Relaxed crystal structures

La2Mo3O12 (C2/c), relaxed in r2SCANh:
{"group": "C2/c", "cell": {"a": 7.581, "b": 11.893, "c": 12.014, "beta": 108.23}, "sites": [["La", "8f", 0.1705, 0.1236, 0.0907], ["Mo", "4e", 0, 0.8751, 0.25], ["Mo", "8f", 0.1656, 0.3707, 0.5746], ["O", "8f", 0.0164, 0.4466, 0.9008], ["O", "8f", 0.0624, 0.2748, 0.4621], ["O", "8f", 0.1203, 0.2035, 0.8793], ["O", "8f", 0.1576, 0.0445, 0.4577], ["O", "8f", 0.1612, 0.0388, 0.7165], ["O", "8f", 0.2321, 0.1974, 0.2913]]}

TlLa3Mo6O24 (P1), relaxed in r2SCANh:
{"group": "P1", "cell": {"a": 7.119, "b": 7.013, "c": 11.725, "alpha": 101.94, "beta": 98.62, "gamma": 114.58}, "sites": [["Tl", "1a", 0.0494, 0.307, 0.0877], ["La", "1a", 0.7042, 0.9453, 0.4067], ["La", "1a", 0.9698, 0.7256, 0.9148], ["La", "1a", 0.2941, 0.0567, 0.5966], ["Mo", "1a", 0.1319, 0.8765, 0.2503], ["Mo", "1a", 0.8681, 0.1287, 0.7542], ["Mo", "1a", 0.7948, 0.5364, 0.5737], ["Mo", "1a", 0.4625, 0.276, 0.96], ["Mo", "1a", 0.2027, 0.4582, 0.4172], ["Mo", "1a", 0.546, 0.7835, 0.0537], ["O", "1a", 0.6123, 0.557, 0.9427], ["O", "1a", 0.542, 0.4325, 0.6013], ["O", "1a", 0.3907, 0.5013, 0.0753], ["O", "1a", 0.4613, 0.5633, 0.3988], ["O", "1a", 0.7856, 0.3316, 0.4548], ["O", "1a", 0.6467, 0.2558, 0.0606], ["O", "1a", 0.2064, 0.6613, 0.5342], ["O", "1a", 0.3581, 0.7998, 0.9511], ["O", "1a", 0.914, 0.3291, 0.8927], ["O", "1a", 0.666, 0.0826, 0.6247], ["O", "1a", 0.0871, 0.6721, 0.1136], ["O", "1a", 0.3286, 0.9185, 0.3821], ["O", "1a", 0.1153, 0.2038, 0.4552], ["O", "1a", 0.8187, 0.9531, 0.0435], ["O", "1a", 0.8857, 0.7972, 0.5417], ["O", "1a", 0.1883, 0.1123, 0.9692], ["O", "1a", 0.1107, 0.2138, 0.7168], ["O", "1a", 0.8002, 0.8776, 0.781], ["O", "1a", 0.8805, 0.7962, 0.2787], ["O", "1a", 0.2076, 0.1216, 0.2179], ["O", "1a", 0.036, 0.421, 0.2767], ["O", "1a", 0.5562, 0.9225, 0.1981], ["O", "1a", 0.9675, 0.5704, 0.7087], ["O", "1a", 0.4449, 0.1304, 0.8136]]}

La3LuMo6O24 (P1), no spin, relaxed in r2SCANh:
{"group": "P1", "cell": {"a": 7.027, "b": 6.951, "c": 11.732, "alpha": 101.24, "beta": 99.07, "gamma": 113.96}, "sites": [["Lu", "1a", 0.0413, 0.295, 0.0875], ["La", "1a", 0.7043, 0.9474, 0.4062], ["La", "1a", 0.9657, 0.7195, 0.9144], ["La", "1a", 0.2938, 0.0534, 0.5972], ["Mo", "1a", 0.1299, 0.8758, 0.2471], ["Mo", "1a", 0.8705, 0.1301, 0.7557], ["Mo", "1a", 0.79, 0.5363, 0.5747], ["Mo", "1a", 0.4644, 0.2662, 0.9594], ["Mo", "1a", 0.2077, 0.4576, 0.4187], ["Mo", "1a", 0.5408, 0.7712, 0.0562], ["O", "1a", 0.5991, 0.5394, 0.9339], ["O", "1a", 0.535, 0.4348, 0.6025], ["O", "1a", 0.3947, 0.4949, 0.081], ["O", "1a", 0.468, 0.5621, 0.3983], ["O", "1a", 0.7815, 0.3341, 0.4559], ["O", "1a", 0.6643, 0.2545, 0.0592], ["O", "1a", 0.2099, 0.6606, 0.5344], ["O", "1a", 0.3533, 0.7917, 0.9521], ["O", "1a", 0.9199, 0.3246, 0.8964], ["O", "1a", 0.6682, 0.0879, 0.6258], ["O", "1a", 0.087, 0.665, 0.1157], ["O", "1a", 0.3274, 0.9206, 0.3801], ["O", "1a", 0.1139, 0.198, 0.454], ["O", "1a", 0.8121, 0.9363, 0.0433], ["O", "1a", 0.8865, 0.8005, 0.5441], ["O", "1a", 0.1877, 0.1085, 0.9696], ["O", "1a", 0.1154, 0.2138, 0.7191], ["O", "1a", 0.7988, 0.8751, 0.78], ["O", "1a", 0.8776, 0.7929, 0.2761], ["O", "1a", 0.1963, 0.12, 0.2094], ["O", "1a", 0.0413, 0.4209, 0.2793], ["O", "1a", 0.553, 0.9209, 0.198], ["O", "1a", 0.9634, 0.5631, 0.7087], ["O", "1a", 0.4459, 0.1165, 0.8154]]}

PbLa3Mo6O24 (P1), relaxed in r2SCANh:
{"group": "P1", "cell": {"a": 7.116, "b": 14.076, "c": 11.797, "alpha": 101.39, "beta": 99.12, "gamma": 114.22}, "sites": [["Pb", "1a", 0.0531, 0.1466, 0.088], ["Pb", "1a", 0.3037, 0.0285, 0.6027], ["La", "1a", 0.0427, 0.6522, 0.0979], ["La", "1a", 0.2896, 0.5253, 0.5951], ["La", "1a", 0.7076, 0.4728, 0.4088], ["La", "1a", 0.7057, 0.9727, 0.4126], ["La", "1a", 0.965, 0.3588, 0.9139], ["La", "1a", 0.9683, 0.8579, 0.9102], ["Mo", "1a", 0.1236, 0.4307, 0.2487], ["Mo", "1a", 0.1358, 0.9482, 0.2519], ["Mo", "1a", 0.8778, 0.0634, 0.762], ["Mo", "1a", 0.867, 0.5644, 0.7529], ["Mo", "1a", 0.7993, 0.2674, 0.5764], ["Mo", "1a", 0.7814, 0.7642, 0.5729], ["Mo", "1a", 0.4636, 0.1282, 0.9608], ["Mo", "1a", 0.467, 0.6374, 0.9593], ["Mo", "1a", 0.1997, 0.2301, 0.4124], ["Mo", "1a", 0.2109, 0.7277, 0.4296], ["Mo", "1a", 0.5365, 0.3809, 0.054], ["Mo", "1a", 0.5522, 0.8889, 0.0566], ["O", "1a", 0.5981, 0.266, 0.9415], ["O", "1a", 0.6171, 0.7775, 0.941], ["O", "1a", 0.5516, 0.2222, 0.605], ["O", "1a", 0.5241, 0.7132, 0.5963], ["O", "1a", 0.3811, 0.2414, 0.08], ["O", "1a", 0.4091, 0.7521, 0.0799], ["O", "1a", 0.4606, 0.283, 0.4], ["O", "1a", 0.4581, 0.781, 0.3945], ["O", "1a", 0.7828, 0.1641, 0.4572], ["O", "1a", 0.7744, 0.6624, 0.4574], ["O", "1a", 0.6525, 0.124, 0.0662], ["O", "1a", 0.6541, 0.6246, 0.0579], ["O", "1a", 0.1967, 0.3277, 0.5285], ["O", "1a", 0.2202, 0.8268, 0.5462], ["O", "1a", 0.3516, 0.3919, 0.9518], ["O", "1a", 0.3595, 0.8958, 0.9557], ["O", "1a", 0.9251, 0.1615, 0.9063], ["O", "1a", 0.9155, 0.665, 0.889], ["O", "1a", 0.69, 0.048, 0.6323], ["O", "1a", 0.6601, 0.537, 0.6233], ["O", "1a", 0.0836, 0.3323, 0.1118], ["O", "1a", 0.0939, 0.8461, 0.1193], ["O", "1a", 0.3242, 0.4539, 0.3787], ["O", "1a", 0.333, 0.9611, 0.3746], ["O", "1a", 0.1149, 0.1056, 0.4486], ["O", "1a", 0.1094, 0.5945, 0.4579], ["O", "1a", 0.8025, 0.4604, 0.0408], ["O", "1a", 0.8282, 0.9759, 0.0427], ["O", "1a", 0.8853, 0.3972, 0.5436], ["O", "1a", 0.8732, 0.8928, 0.542], ["O", "1a", 0.1862, 0.0496, 0.9702], ["O", "1a", 0.1982, 0.5541, 0.969], ["O", "1a", 0.1228, 0.1051, 0.7313], ["O", "1a", 0.1083, 0.604, 0.7156], ["O", "1a", 0.8034, 0.4427, 0.7872], ["O", "1a", 0.7993, 0.9351, 0.7815], ["O", "1a", 0.8754, 0.3908, 0.279], ["O", "1a", 0.8866, 0.904, 0.2818], ["O", "1a", 0.2102, 0.0727, 0.2189], ["O", "1a", 0.1925, 0.5535, 0.2164], ["O", "1a", 0.0362, 0.2129, 0.2663], ["O", "1a", 0.0303, 0.712, 0.2986], ["O", "1a", 0.5532, 0.4536, 0.1966], ["O", "1a", 0.5713, 0.962, 0.1983], ["O", "1a", 0.9731, 0.2861, 0.7136], ["O", "1a", 0.9502, 0.7764, 0.7071], ["O", "1a", 0.457, 0.054, 0.8227], ["O", "1a", 0.4506, 0.5678, 0.8145]]}

La4OsMo5O24 (P1), relaxed in r2SCANh:
{"group": "P1", "cell": {"a": 7.068, "b": 7.019, "c": 11.875, "alpha": 100.62, "beta": 99.36, "gamma": 113.9}, "sites": [["La", "1a", 0.0494, 0.307, 0.0877], ["La", "1a", 0.7184, 0.966, 0.3941], ["La", "1a", 0.9739, 0.7242, 0.9029], ["La", "1a", 0.3048, 0.0662, 0.5857], ["Mo", "1a", 0.1515, 0.8923, 0.2429], ["Mo", "1a", 0.8801, 0.1402, 0.7442], ["Mo", "1a", 0.7993, 0.553, 0.5662], ["Mo", "1a", 0.4707, 0.2591, 0.9358], ["Mo", "1a", 0.2288, 0.4835, 0.423], ["Os", "1a", 0.551, 0.7574, 0.0469], ["O", "1a", 0.5826, 0.5286, 0.9096], ["O", "1a", 0.5449, 0.4489, 0.5937], ["O", "1a", 0.439, 0.5058, 0.0872], ["O", "1a", 0.4828, 0.5857, 0.3961], ["O", "1a", 0.7954, 0.3531, 0.4524], ["O", "1a", 0.6662, 0.2496, 0.0392], ["O", "1a", 0.2324, 0.6831, 0.5372], ["O", "1a", 0.3564, 0.7775, 0.9449], ["O", "1a", 0.9236, 0.3412, 0.8769], ["O", "1a", 0.6824, 0.0989, 0.6148], ["O", "1a", 0.0975, 0.6879, 0.109], ["O", "1a", 0.3475, 0.9356, 0.3747], ["O", "1a", 0.1292, 0.221, 0.4526], ["O", "1a", 0.8275, 0.9161, 0.0448], ["O", "1a", 0.8973, 0.815, 0.5359], ["O", "1a", 0.2033, 0.1163, 0.9538], ["O", "1a", 0.1268, 0.2169, 0.7116], ["O", "1a", 0.8083, 0.8944, 0.7784], ["O", "1a", 0.909, 0.8171, 0.2795], ["O", "1a", 0.222, 0.1402, 0.2121], ["O", "1a", 0.0572, 0.4548, 0.2894], ["O", "1a", 0.563, 0.9227, 0.1881], ["O", "1a", 0.9712, 0.5826, 0.6999], ["O", "1a", 0.4549, 0.1036, 0.7983]]}

PbLa3Mo6O24 (P1), relaxed in r2SCANh:
{"group": "P1", "cell": {"a": 7.054, "b": 14.044, "c": 11.949, "alpha": 99.28, "beta": 100.06, "gamma": 115.41}, "sites": [["Pb", "1a", 0.0358, 0.1494, 0.0918], ["Pb", "1a", 0.0462, 0.649, 0.0948], ["La", "1a", 0.2932, 0.023, 0.5911], ["La", "1a", 0.2961, 0.5236, 0.5918], ["La", "1a", 0.7066, 0.4761, 0.4101], ["La", "1a", 0.6968, 0.9747, 0.4077], ["La", "1a", 0.9557, 0.3563, 0.9141], ["La", "1a", 0.9577, 0.8533, 0.9093], ["Mo", "1a", 0.1101, 0.4227, 0.2484], ["Mo", "1a", 0.1295, 0.9542, 0.2475], ["Mo", "1a", 0.8802, 0.0656, 0.7553], ["Mo", "1a", 0.8732, 0.5604, 0.7495], ["Mo", "1a", 0.8001, 0.2649, 0.578], ["Mo", "1a", 0.7951, 0.7695, 0.5721], ["Mo", "1a", 0.4734, 0.0967, 0.9316], ["Mo", "1a", 0.4697, 0.6089, 0.9247], ["Mo", "1a", 0.1959, 0.2322, 0.4185], ["Mo", "1a", 0.2007, 0.7296, 0.4245], ["Mo", "1a", 0.5159, 0.3833, 0.0747], ["Mo", "1a", 0.5572, 0.912, 0.0776], ["O", "1a", 0.5701, 0.2283, 0.9136], ["O", "1a", 0.5795, 0.7412, 0.9017], ["O", "1a", 0.541, 0.2128, 0.601], ["O", "1a", 0.5377, 0.7165, 0.5982], ["O", "1a", 0.3756, 0.2491, 0.1005], ["O", "1a", 0.4605, 0.7833, 0.0983], ["O", "1a", 0.4593, 0.285, 0.4041], ["O", "1a", 0.4544, 0.7818, 0.3929], ["O", "1a", 0.7874, 0.1677, 0.4598], ["O", "1a", 0.7862, 0.668, 0.4615], ["O", "1a", 0.684, 0.108, 0.052], ["O", "1a", 0.6621, 0.6103, 0.0382], ["O", "1a", 0.2013, 0.3271, 0.5351], ["O", "1a", 0.2195, 0.8338, 0.5369], ["O", "1a", 0.337, 0.3895, 0.9601], ["O", "1a", 0.3546, 0.9049, 0.9619], ["O", "1a", 0.9321, 0.1609, 0.8954], ["O", "1a", 0.9127, 0.6639, 0.8719], ["O", "1a", 0.6821, 0.0456, 0.6246], ["O", "1a", 0.6748, 0.5386, 0.6173], ["O", "1a", 0.0668, 0.3247, 0.1125], ["O", "1a", 0.0934, 0.855, 0.1225], ["O", "1a", 0.3153, 0.4494, 0.3794], ["O", "1a", 0.3211, 0.9679, 0.3777], ["O", "1a", 0.1115, 0.1031, 0.4532], ["O", "1a", 0.1091, 0.5978, 0.4588], ["O", "1a", 0.7781, 0.4299, 0.0492], ["O", "1a", 0.832, 0.9664, 0.0462], ["O", "1a", 0.887, 0.3965, 0.5472], ["O", "1a", 0.8864, 0.8997, 0.5357], ["O", "1a", 0.2095, 0.0527, 0.9547], ["O", "1a", 0.2081, 0.5565, 0.9553], ["O", "1a", 0.124, 0.1008, 0.7185], ["O", "1a", 0.1223, 0.5987, 0.7171], ["O", "1a", 0.7949, 0.4368, 0.7874], ["O", "1a", 0.8004, 0.9385, 0.7809], ["O", "1a", 0.8642, 0.3884, 0.2842], ["O", "1a", 0.8767, 0.9109, 0.2762], ["O", "1a", 0.2078, 0.0821, 0.2156], ["O", "1a", 0.1875, 0.5456, 0.2148], ["O", "1a", 0.0294, 0.2155, 0.2764], ["O", "1a", 0.02, 0.7103, 0.2942], ["O", "1a", 0.5503, 0.4713, 0.2063], ["O", "1a", 0.5716, 0.9905, 0.2115], ["O", "1a", 0.9669, 0.2795, 0.7147], ["O", "1a", 0.974, 0.7922, 0.7063], ["O", "1a", 0.4499, 0.0213, 0.7934], ["O", "1a", 0.438, 0.5222, 0.7906]]}

La3AuMo6O24 (P1), relaxed in r2SCANh:
{"group": "P1", "cell": {"a": 7.199, "b": 7.163, "c": 11.838, "alpha": 94.54, "beta": 103.31, "gamma": 116.72}, "sites": [["Au", "1a", 0.0313, 0.259, 0.0565], ["La", "1a", 0.6993, 0.9673, 0.411], ["La", "1a", 0.9538, 0.6838, 0.9198], ["La", "1a", 0.282, 0.0469, 0.579], ["Mo", "1a", 0.1053, 0.9227, 0.2477], ["Mo", "1a", 0.8957, 0.1322, 0.7569], ["Mo", "1a", 0.7973, 0.5358, 0.5793], ["Mo", "1a", 0.4886, 0.1209, 0.9227], ["Mo", "1a", 0.1808, 0.4855, 0.4226], ["Mo", "1a", 0.5078, 0.7213, 0.0734], ["O", "1a", 0.5985, 0.387, 0.9135], ["O", "1a", 0.5388, 0.4278, 0.5992], ["O", "1a", 0.35, 0.4484, 0.0857], ["O", "1a", 0.437, 0.6007, 0.3968], ["O", "1a", 0.7816, 0.3511, 0.467], ["O", "1a", 0.7123, 0.1047, 0.0314], ["O", "1a", 0.203, 0.6817, 0.5352], ["O", "1a", 0.3372, 0.7491, 0.9506], ["O", "1a", 0.9519, 0.3232, 0.8966], ["O", "1a", 0.6896, 0.0888, 0.6269], ["O", "1a", 0.1136, 0.7547, 0.1359], ["O", "1a", 0.3361, 0.9962, 0.3734], ["O", "1a", 0.0942, 0.2176, 0.4577], ["O", "1a", 0.7534, 0.7609, 0.0513], ["O", "1a", 0.8826, 0.8021, 0.5502], ["O", "1a", 0.2457, 0.0572, 0.9574], ["O", "1a", 0.1314, 0.1999, 0.7196], ["O", "1a", 0.8194, 0.8877, 0.7975], ["O", "1a", 0.8855, 0.8048, 0.3025], ["O", "1a", 0.1143, 0.1632, 0.2037], ["O", "1a", 0.0007, 0.4642, 0.2953], ["O", "1a", 0.5558, 0.8922, 0.2027], ["O", "1a", 0.9609, 0.5493, 0.7194], ["O", "1a", 0.4296, -0.0038, 0.7769]]}

La4Mo6O23Te (P1), relaxed in r2SCANh:
{"group": "P1", "cell": {"a": 7, "b": 7.091, "c": 12.467, "alpha": 98.99, "beta": 100.62, "gamma": 114.6}, "sites": [["La", "1a", 0.0469, 0.2941, 0.0907], ["La", "1a", 0.6961, 0.9636, 0.4243], ["La", "1a", 0.9423, 0.7118, 0.9309], ["La", "1a", 0.2807, 0.0536, 0.6098], ["Mo", "1a", 0.13, 0.8977, 0.2599], ["Mo", "1a", 0.8578, 0.1224, 0.7696], ["Mo", "1a", 0.7804, 0.5536, 0.6086], ["Mo", "1a", 0.4526, 0.2119, 0.9343], ["Mo", "1a", 0.1886, 0.4733, 0.4618], ["Mo", "1a", 0.5277, 0.7853, 0.0903], ["O", "1a", 0.5575, 0.4699, 0.9123], ["O", "1a", 0.517, 0.4509, 0.6262], ["O", "1a", 0.4344, 0.523, 0.1073], ["O", "1a", 0.4212, 0.5739, 0.4141], ["O", "1a", 0.7746, 0.3391, 0.5163], ["O", "1a", 0.653, 0.2113, 0.0408], ["O", "1a", 0.2132, 0.6774, 0.57], ["O", "1a", 0.3253, 0.7748, 0.9809], ["O", "1a", 0.9099, 0.3286, 0.8924], ["O", "1a", 0.657, 0.0791, 0.6449], ["O", "1a", 0.0694, 0.6859, 0.1369], ["O", "1a", 0.3219, 0.9429, 0.3914], ["O", "1a", 0.1024, 0.2117, 0.4919], ["O", "1a", 0.7927, 0.8975, 0.0615], ["O", "1a", 0.8656, 0.7936, 0.5557], ["O", "1a", 0.1897, 0.1096, 0.9663], ["O", "1a", 0.1033, 0.1864, 0.7348], ["O", "1a", 0.7798, 0.8801, 0.8061], ["O", "1a", 0.8884, 0.8602, 0.2944], ["O", "1a", 0.2162, 0.1372, 0.2199], ["Te", "1a", 0.8648, 0.4005, 0.3014], ["O", "1a", 0.5262, 0.9283, 0.2177], ["O", "1a", 0.9597, 0.6048, 0.7398], ["O", "1a", 0.4218, 0.0447, 0.8069]]}
